Relaxed structures from a DFT study of Al substituting for Ru at the asymmetric 52.2° grain boundary (3 -4 0)/(2 -11 10) (Σ75) in CsCl-type RuAl

They can include metastable forms and reference structures, such as a clean host or a free molecule. Learned potentials proposed many of the starting structures, and made any amorphous part.

A form of the boundary (Al177Ru145), relaxed in r2SCAN:
322
Lattice="8.9491 0 0.0028 -2.983 14.9152 0.0059 -1.28 -5.7275 32.7411" pbc="T T T"
Ru -1.492 7.458 0
Ru 4.494 7.475 0.006
Al 0.013 5.369 0.366
Al 2.998 5.375 0.353
Al 5.981 5.372 0.365
Ru 1.521 3.283 0.645
Ru 4.485 3.285 0.642
Ru 7.47 3.278 0.643
Al 0.01 1.193 0.897
Al 3.009 1.19 0.901
Al 5.955 1.189 0.858
Ru -1.494 14.033 1.21
Ru 1.486 14.03 1.224
Ru 4.457 14.034 1.193
Al 5.952 11.941 1.428
Al -0.017 11.941 1.459
Al 2.956 11.936 1.462
Ru -1.513 9.849 1.721
Ru 1.462 9.848 1.721
Ru 4.472 9.846 1.718
Al 2.97 7.752 2.045
Al 5.974 7.747 2.077
Al 0.007 7.751 2.075
Ru 1.513 5.665 2.445
Ru 4.487 5.662 2.446
Ru 7.483 5.665 2.448
Al 0.037 3.58 2.735
Al 5.983 3.6 2.745
Al 3.009 3.577 2.772
Ru 1.526 1.483 2.994
Ru 4.524 1.481 3.004
Ru 7.415 1.489 2.957
Al -0.017 -0.562 3.301
Al 2.958 14.313 3.34
Al 2.975 -0.578 3.369
Ru -1.544 12.255 3.543
Ru 4.478 12.259 3.511
Ru 1.439 12.245 3.571
Al 2.965 10.147 3.724
Al -0.084 10.13 3.773
Al 5.962 10.128 3.794
Ru -1.473 8.03 4.144
Ru 4.434 8.037 4.107
Ru 1.521 8.055 4.146
Al 3.013 5.95 4.563
Al 0.061 5.986 4.578
Al 6.005 5.972 4.557
Ru 7.517 3.906 4.84
Al -0.055 1.784 4.874
Ru 1.532 3.836 4.933
Ru 4.541 3.849 4.871
Al 3.099 1.749 5.012
Al 6.006 1.8 5.188
Ru 7.434 -0.294 5.443
Ru 1.403 -0.198 5.538
Al 3.003 12.549 5.538
Ru 4.457 -0.354 5.598
Al -0.162 12.574 5.61
Al 5.921 12.556 5.653
Ru 1.414 10.494 5.772
Ru 4.358 10.461 5.811
Al 5.865 8.382 5.996
Ru -1.548 10.389 5.981
Al 0.105 8.363 6.135
Al 3.014 8.34 6.236
Ru 4.592 6.33 6.711
Al 3.162 4.314 6.844
Ru 1.624 6.357 6.758
Ru -1.399 6.498 6.819
Al 6.131 4.203 6.859
Al 0.008 4.441 6.911
Al 1.513 2.182 7.107
Ru 7.996 2.079 7.186
Al 2.798 -0.063 7.522
Al 6.093 0.231 7.522
Ru 4.189 1.983 7.451
Al -0.165 -0.233 7.641
Al 2.779 10.513 7.747
Al 5.678 10.846 7.738
Al 0.004 10.779 7.826
Al 1.462 12.985 7.838
Ru -1.589 12.764 7.927
Ru 4.027 12.774 7.966
Al -1.694 8.654 8.126
Al 3.154 6.209 8.836
Al 6.082 6.208 8.761
Al 6.473 2.465 8.878
Ru 1.689 4.059 8.89
Al 0.344 6.717 8.887
Ru 4.716 4.176 8.999
Ru -1.126 4.532 9.267
Ru 2.32 8.561 9.338
Al 4.822 8.347 9.468
Al 2.786 2.037 9.682
Ru 1.574 11.468 9.81
Ru 3.404 -0.53 9.946
Ru 7.534 0.392 9.902
Ru -2.447 10.256 9.872
Al 5.602 12.817 9.918
Al 0.018 9.391 9.994
Al 3.941 10.763 10.019
Al 5.874 -1.401 10.23
Al -0.778 12.158 10.177
Al 1.05 0.041 10.35
Al -0.001 2.593 10.407
Al 5.075 1.284 10.592
Al 3.484 4.367 11.042
Al 0.981 5.116 11.039
Al 6.136 3.836 11.055
Ru 5.167 6.345 11.114
Al -1.374 6.041 11.212
Al 2.858 7.209 11.49
Ru 0.424 7.638 11.545
Al -2.09 8.52 11.698
Ru 4.416 9.148 11.771
Al 1.953 9.825 11.847
Ru -0.514 10.558 12.035
Ru 3.437 11.926 12.14
Ru 1.406 -1.58 12.208
Al -3.032 11.205 12.173
Al 0.964 12.643 12.178
Al 7.875 -0.868 12.379
Ru 5.415 -0.22 12.39
Al 2.918 0.523 12.477
Ru 0.388 1.206 12.469
Ru 4.423 2.647 12.671
Ru -0.686 4.015 12.67
Al 6.897 1.828 12.764
Al 1.82 3.255 13.011
Ru 3.22 5.387 13.233
Al 5.726 4.83 13.366
Ru -1.677 6.802 13.509
Al 0.778 6.123 13.566
Al 4.801 7.464 13.647
Ru 2.349 8.178 13.761
Al -0.121 8.837 13.886
Ru -2.591 9.552 13.975
Al 3.883 10.236 14.056
Ru 1.396 10.95 14.124
Al -1.101 11.664 14.246
Ru 5.364 12.38 14.288
Al 5.857 -1.866 14.382
Ru 3.38 -1.162 14.415
Al 0.893 -0.454 14.506
Ru 7.35 0.216 14.641
Al 4.864 0.932 14.67
Ru 2.373 1.603 14.77
Al -0.124 2.319 14.823
Ru 6.349 3.024 15.006
Al 3.834 3.713 15.119
Ru 1.328 4.391 15.263
Al -1.157 5.107 15.362
Ru 5.293 5.823 15.575
Al 2.802 6.496 15.638
Ru 0.329 7.184 15.788
Al -2.135 7.873 15.846
Ru 4.33 8.563 15.962
Al 1.841 9.265 16.049
Ru -0.633 9.967 16.135
Al -3.124 10.671 16.191
Ru 3.339 11.347 16.292
Al 3.84 -2.856 16.372
Ru 1.358 -2.144 16.452
Al 7.82 -1.469 16.553
Ru 5.33 -0.764 16.609
Al 2.856 -0.062 16.695
Ru 0.366 0.64 16.783
Al 6.832 1.33 16.898
Ru 4.367 2.019 16.956
Al 1.894 2.707 17.106
Ru -0.597 3.379 17.169
Al 5.854 4.096 17.382
Ru 3.368 4.812 17.481
Al 0.863 5.49 17.625
Ru -1.653 6.179 17.738
Al 4.821 6.883 17.921
Ru 2.324 7.6 17.974
Al -0.167 8.271 18.075
Ru -2.654 8.987 18.103
Al 3.804 9.657 18.238
Ru 1.316 10.365 18.329
Al -1.16 11.069 18.362
Ru -0.668 -3.177 18.456
Al 5.798 -2.461 18.498
Ru 3.301 -1.747 18.62
Al 0.813 -1.033 18.688
Ru 7.287 -0.349 18.769
Al 4.817 0.366 18.858
Ru 2.348 1.025 18.983
Al -0.104 1.739 19.097
Ru 6.374 2.401 19.235
Al 3.918 3.08 19.178
Al -1.03 4.373 19.378
Ru 1.476 3.816 19.511
Al 2.877 5.948 19.734
Al -2.201 7.375 19.98
Ru 5.382 5.188 20.074
Ru 0.273 6.556 20.073
Ru 4.308 7.997 20.275
Al 1.778 8.68 20.267
Ru -0.719 9.423 20.354
Al -3.179 10.071 20.365
Ru 3.291 10.783 20.536
Al 3.732 -3.441 20.566
Ru 1.26 -2.723 20.605
Al 7.729 -2.002 20.571
Ru 5.211 -1.355 20.709
Al 2.744 -0.622 20.897
Ru 0.281 0.054 20.974
Al 6.786 0.683 21.046
Ru 4.272 1.565 21.2
Al 1.839 1.993 21.254
Al 6.07 3.161 21.532
Ru -0.471 2.858 21.631
Al 3.716 4.087 21.705
Al 1.212 4.836 21.702
Al -1.44 5.367 21.689
Al -0.379 7.919 22.152
Al 4.697 6.61 22.337
Al 3.647 9.162 22.394
Al -1.178 10.604 22.515
Al 5.475 -2.955 22.567
Al 0.755 -1.56 22.725
Al -0.906 -3.614 22.826
Al 4.679 -0.188 22.75
Ru -2.838 8.81 22.842
Ru 1.293 9.732 22.798
Ru 3.123 -2.265 22.934
Ru 7.144 -1.053 22.872
Al 1.911 7.166 23.062
Al -0.126 0.856 23.276
Ru 2.376 0.642 23.406
Ru 5.823 4.671 23.477
Ru -0.019 5.027 23.745
Al 4.353 2.486 23.857
Al 1.542 2.994 23.909
Ru 3.008 5.143 23.854
Al -1.777 6.737 23.866
Al -1.385 2.995 23.984
Al 6.39 0.549 24.618
Ru 0.67 -3.571 24.778
Ru 6.286 -3.561 24.817
Al 3.235 -3.782 24.906
Al 4.692 -1.576 24.918
Al -0.981 -1.643 25.006
Al 1.918 -1.31 24.997
Al 4.862 9.436 25.103
Al -1.396 8.972 25.222
Al 1.898 9.266 25.222
Ru 0.507 7.22 25.293
Al 3.184 7.021 25.637
Ru -3.299 7.124 25.558
Al 4.688 4.762 25.833
Ru 6.096 2.705 25.925
Al 1.535 4.889 25.9
Al -1.435 5 25.885
Ru 3.073 2.846 25.987
Ru 0.105 2.872 26.033
Al 1.683 0.863 26.508
Al 4.591 0.84 26.609
Al -1.168 0.821 26.748
Ru 6.245 -1.187 26.763
Ru 0.339 -1.258 26.933
Ru 3.282 -1.291 26.972
Al -1.224 -3.353 27.091
Al 4.859 -3.372 27.134
Ru 0.239 9.557 27.146
Al 1.693 -3.347 27.206
Ru 3.293 9.401 27.206
Ru -2.737 9.497 27.301
Al -1.31 7.402 27.556
Al 1.598 7.454 27.732
Ru 3.164 5.367 27.811
Ru -2.82 5.296 27.905
Ru 0.156 5.353 27.873
Al 4.752 7.419 27.87
Al -1.308 3.231 28.187
Al 4.636 3.217 28.166
Al 1.684 3.253 28.182
Ru 3.175 1.148 28.598
Ru 0.263 1.166 28.637
Ru 6.169 1.173 28.6
Al -1.265 -0.925 28.95
Al 1.731 -0.944 29.02
Al 4.78 -0.927 28.972
Ru 0.218 -3.056 29.234
Ru 6.24 -3.052 29.201
Ru 3.258 -3.043 29.173
Al 7.696 -5.15 29.437
Al 1.738 -5.11 29.404
Al 4.704 -5.135 29.369
Ru 0.173 7.722 29.74
Ru -2.718 7.714 29.787
Ru 3.17 7.719 29.75
Al -1.286 5.603 29.999
Al 1.688 5.625 29.973
Al 4.659 5.623 30.009
Ru -2.787 3.538 30.296
Ru 0.209 3.541 30.298
Ru 3.183 3.537 30.299
Al -1.277 1.456 30.667
Al 1.727 1.45 30.699
Al 4.689 1.452 30.669
Ru 0.224 -0.643 31.026
Ru 3.234 -0.645 31.023
Ru 6.209 -0.646 31.023
Al -1.256 -2.738 31.316
Al 1.741 -2.733 31.282
Al 4.713 -2.738 31.285
Ru 3.21 -4.827 31.52
Ru 6.191 -4.83 31.534
Ru 0.24 -4.831 31.551
Al 1.688 8.013 31.843
Al 4.687 8.01 31.847
Al -1.259 8.014 31.886
Ru -2.774 5.925 32.101
Ru 0.212 5.917 32.102
Ru 3.176 5.92 32.099
Al -1.285 3.831 32.38
Al 1.698 3.828 32.391
Al 4.683 3.834 32.378
Ru 0.202 1.728 32.738

A form of the boundary (Al175Ru143), relaxed in r2SCAN:
318
Lattice="8.9491 0 0.0083 -2.983 14.9152 -0.0082 -0.9745 -5.9532 32.45" pbc="T T T"
Ru -1.492 7.458 0
Ru 4.48 7.461 0.006
Al 3.004 5.368 0.345
Al 0.009 5.365 0.36
Al 5.979 5.371 0.358
Ru 1.513 3.274 0.624
Ru 4.496 3.27 0.612
Ru 7.464 3.269 0.622
Al 0.007 1.195 0.915
Al 2.997 1.191 0.918
Al 5.964 1.186 0.88
Ru -1.499 14.036 1.215
Ru 1.486 14.039 1.224
Ru 4.464 14.036 1.198
Al 5.953 11.944 1.444
Al 2.957 11.946 1.477
Al -0.017 11.951 1.483
Ru -1.509 9.846 1.718
Ru 1.461 9.852 1.725
Ru 4.469 9.853 1.721
Al 2.971 7.75 2.044
Al 0.008 7.743 2.063
Al 5.971 7.746 2.068
Ru 1.517 5.658 2.421
Ru 4.496 5.66 2.439
Ru 7.472 5.659 2.439
Al 0.004 3.57 2.706
Al 3.041 3.561 2.687
Al 5.982 3.581 2.716
Ru 1.506 1.494 3.031
Ru 4.518 1.478 3.032
Ru 7.428 1.485 3.004
Al -0.015 -0.546 3.344
Al 2.975 -0.563 3.375
Al 5.95 -0.589 3.353
Ru 4.479 12.276 3.524
Ru -1.544 12.271 3.555
Ru 1.445 12.267 3.587
Al 2.948 10.155 3.728
Al -0.078 10.135 3.763
Al 5.972 10.134 3.777
Ru -1.475 8.014 4.132
Ru 1.513 8.047 4.137
Ru 4.44 8.053 4.101
Al 0.05 5.977 4.523
Al 3.033 5.968 4.535
Al 5.995 5.97 4.57
Ru 1.589 3.818 4.762
Ru 7.475 3.889 4.828
Ru 4.532 3.848 4.854
Al -0.097 1.811 5.035
Al 3.106 1.752 5.073
Al 5.993 1.794 5.218
Ru 7.43 -0.253 5.511
Al 3.001 12.55 5.54
Ru 4.479 -0.318 5.65
Ru 1.445 -0.174 5.567
Al -0.149 12.584 5.61
Al 5.926 12.585 5.661
Ru 1.39 10.472 5.777
Ru 4.381 10.459 5.778
Ru -1.542 10.383 5.938
Al 5.892 8.366 5.995
Al 0.074 8.297 6.12
Al 2.992 8.342 6.212
Al 0.155 4.303 6.586
Ru 1.639 6.292 6.702
Al 3.141 4.247 6.797
Ru 4.59 6.351 6.759
Al 6.003 4.07 6.859
Ru -1.379 6.324 6.911
Al 1.466 2.105 7.153
Al 2.872 -0.002 7.544
Ru 7.759 2.25 7.543
Al -0.175 -0.127 7.619
Al 6.069 0.295 7.662
Al 2.813 10.536 7.673
Al 5.732 10.818 7.699
Ru 4.24 2.091 7.77
Al -0.053 10.77 7.811
Al 1.476 12.959 7.811
Ru -1.601 12.802 7.923
Ru 4.088 12.776 7.915
Al -1.648 8.438 8.151
Ru 1.654 3.951 8.814
Al -0.856 4.429 8.783
Al 5.923 5.764 8.846
Al 3.151 6.048 8.78
Al 0.49 6.699 8.875
Ru 2.458 8.475 9.163
Al 4.939 8.136 9.362
Ru 1.682 11.386 9.736
Ru -2.312 10.128 9.764
Ru 3.508 -0.603 9.893
Ru 7.628 0.413 9.923
Al 0.177 9.286 9.899
Al 4.05 10.613 9.897
Al 5.623 12.71 9.89
Al 5.974 -1.439 10.13
Al 2.702 1.996 10.06
Al -0.683 12.079 10.094
Al 1.112 -0.126 10.215
Al 5.249 1.331 10.24
Al -0.015 2.604 10.442
Ru 6.482 3.523 10.35
Al 3.989 4.219 10.69
Al 1.339 4.978 11.029
Ru 5.338 6.288 11.124
Al -1.245 5.666 11.151
Al 3.007 7.129 11.345
Ru 0.54 7.437 11.386
Al -1.929 8.315 11.525
Ru 4.565 9.034 11.639
Al 2.092 9.712 11.734
Ru -0.376 10.43 11.922
Ru 3.593 11.835 11.99
Ru 1.526 -1.708 12.119
Al -2.888 11.07 12.06
Al 1.107 12.555 12.063
Ru 5.534 -0.258 12.215
Al 7.993 -0.947 12.257
Ru 0.572 1.087 12.349
Al 3.05 0.356 12.4
Al 7.012 1.834 12.46
Ru 4.445 2.489 12.46
Ru -0.419 3.903 12.745
Al 2.005 3.117 12.904
Al 5.934 4.535 12.948
Ru 3.362 5.243 13.01
Ru -1.524 6.65 13.395
Al 0.954 6.01 13.471
Al 4.949 7.324 13.514
Ru 2.497 8.06 13.614
Al 0.036 8.689 13.743
Ru -2.428 9.4 13.827
Al 4.037 10.123 13.906
Ru 1.548 10.845 13.983
Al -0.956 11.529 14.125
Al 6.012 -1.949 14.215
Ru 5.512 12.257 14.162
Ru 3.528 -1.288 14.303
Al 1.027 -0.574 14.39
Ru 7.492 0.149 14.457
Al 5.008 0.825 14.493
Ru 2.519 1.475 14.671
Al 0.022 2.213 14.736
Ru 6.483 2.905 14.826
Al 3.992 3.59 14.913
Ru 1.499 4.263 15.156
Al -0.979 4.961 15.232
Ru 5.482 5.643 15.339
Al 2.994 6.348 15.442
Ru 0.501 7.057 15.67
Al -1.978 7.722 15.716
Ru 4.493 8.426 15.798
Al 2.013 9.149 15.88
Ru -0.468 9.819 15.997
Al -2.952 10.512 16.055
Ru 3.51 11.233 16.126
Al 1.019 11.933 16.216
Ru 1.511 -2.283 16.323
Al 7.974 -1.561 16.393
Ru 5.489 -0.869 16.452
Al 3.009 -0.199 16.569
Ru 0.528 0.524 16.65
Al 7 1.228 16.732
Ru 4.521 1.893 16.779
Al 2.028 2.602 17.007
Ru -0.46 3.307 17.11
Al 6.001 3.989 17.217
Ru 3.522 4.687 17.292
Al 1.03 5.36 17.535
Ru -1.461 6.046 17.622
Al 4.999 6.737 17.713
Ru 2.502 7.475 17.778
Al 0.014 8.125 17.956
Ru -2.47 8.801 17.992
Al 3.994 9.524 18.059
Ru 1.494 10.239 18.146
Al -0.99 10.899 18.233
Ru -0.491 -3.307 18.287
Al 5.977 -2.579 18.324
Ru 3.474 -1.894 18.465
Al 0.985 -1.173 18.543
Ru 7.449 -0.45 18.621
Al 4.986 0.262 18.706
Ru 2.525 0.89 18.834
Al 0.072 1.627 18.935
Al 4.068 2.94 18.977
Ru 6.546 2.3 19.054
Ru 1.66 3.708 19.439
Al -0.913 4.415 19.5
Al 3.017 5.834 19.545
Ru 5.441 5.047 19.704
Ru 0.577 6.461 19.989
Al -1.991 7.117 19.989
Al 1.971 8.595 20.049
Ru 4.45 7.863 20.1
Ru -0.512 9.208 20.234
Al -2.972 9.897 20.192
Ru 3.496 10.658 20.33
Al 3.915 -3.605 20.386
Al 7.91 -2.12 20.389
Ru 1.428 -2.885 20.458
Ru 5.398 -1.48 20.527
Al 2.93 -0.761 20.715
Ru 0.457 -0.084 20.81
Al 6.95 0.635 20.923
Ru 4.482 1.513 21.063
Al 2.015 1.821 21.104
Ru -0.316 2.663 21.325
Al 6.266 3.284 21.298
Al 3.682 3.972 21.42
Al 1.032 4.731 21.759
Al 5.037 6.346 22.006
Ru -1.46 5.427 22.098
Al -0.227 7.619 22.208
Al 3.91 9.076 22.234
Al -0.953 10.39 22.318
Al 5.704 -3.129 22.355
Al 2.319 6.954 22.388
Al 4.845 -0.336 22.549
Ru -2.606 8.537 22.526
Al -0.601 -3.76 22.559
Al 0.971 -1.663 22.551
Ru 1.513 9.553 22.556
Ru 3.34 -2.436 22.713
Ru 7.334 -1.178 22.685
Al 0.083 0.815 23.087
Ru 2.563 0.475 23.286
Al 4.532 2.251 23.573
Al -0.902 3.186 23.603
Ru 3.367 4.999 23.634
Al 1.87 2.903 23.668
Al 5.878 4.521 23.666
Al 6.669 0.513 24.298
Ru 6.622 -3.852 24.526
Ru 0.934 -3.826 24.534
Al 3.545 -4.009 24.637
Al 5.075 -1.82 24.638
Al -0.71 -1.868 24.749
Ru 0.782 6.859 24.678
Al 2.209 -1.586 24.776
Al -1.047 8.655 24.786
Al 5.197 9.077 24.83
Ru -2.738 6.7 24.906
Al 2.15 8.952 24.904
Al 3.556 6.846 25.296
Ru 6.401 2.627 25.538
Al -0.981 4.88 25.59
Ru 0.431 2.599 25.69
Ru 3.383 2.658 25.747
Al 1.88 4.703 25.652
Al 4.867 4.648 25.863
Al 2.029 0.608 26.237
Al 4.947 0.653 26.328
Ru 6.564 -1.433 26.51
Al -0.871 0.584 26.454
Ru 0.641 -1.509 26.671
Ru 3.632 -1.521 26.671
Al -0.905 -3.635 26.788
Al 5.17 -3.634 26.839
Ru 0.543 9.268 26.799
Al 2.021 -3.6 26.909
Ru 3.577 9.124 26.882
Ru -2.408 9.203 26.938
Al -0.971 7.156 27.23
Al 5.118 7.139 27.414
Al 1.916 7.198 27.375
Ru -2.453 5.061 27.621
Ru 0.49 5.102 27.594
Ru 3.432 5.133 27.687
Al -0.973 2.98 27.878
Al 1.988 2.982 27.914
Al 4.972 2.973 27.925
Ru 0.582 0.897 28.348
Ru 3.509 0.904 28.312
Ru 6.496 0.937 28.317
Al -0.951 -1.184 28.672
Al 2.074 -1.205 28.721
Al 5.1 -1.184 28.686
Ru 0.543 -3.325 28.924
Ru 3.577 -3.317 28.862
Ru 6.566 -3.321 28.893
Al -0.928 9.539 29.095
Al 2.046 9.513 29.074
Al 5.037 9.496 29.105
Ru -2.406 7.465 29.444
Ru 0.504 7.472 29.417
Ru 3.515 7.456 29.417
Al -0.96 5.369 29.733
Al 5.017 5.381 29.742
Al 1.98 5.39 29.762
Ru -2.45 3.291 30.009
Ru 0.526 3.29 30.009
Ru 3.505 3.292 30.028
Al -0.949 1.204 30.381
Al 2.05 1.201 30.404
Al 5.014 1.207 30.385
Ru 0.553 -0.903 30.728
Ru 3.56 -0.902 30.724
Ru 6.531 -0.895 30.731
Al -0.932 -2.994 31.004
Al 2.065 -2.996 30.971
Al 5.039 -3.001 30.966
Ru 3.536 -5.089 31.225
Ru 6.521 -5.086 31.233
Ru 0.558 -5.085 31.251
Al 2.025 7.759 31.53
Al 5.015 7.755 31.533
Al -0.942 7.764 31.568
Ru -2.443 5.681 31.827
Ru 0.526 5.681 31.837
Ru 3.509 5.676 31.824
Al -0.958 3.579 32.09
Al 2.018 3.582 32.103
Al 5.013 3.585 32.089
Ru 0.542 1.489 32.443
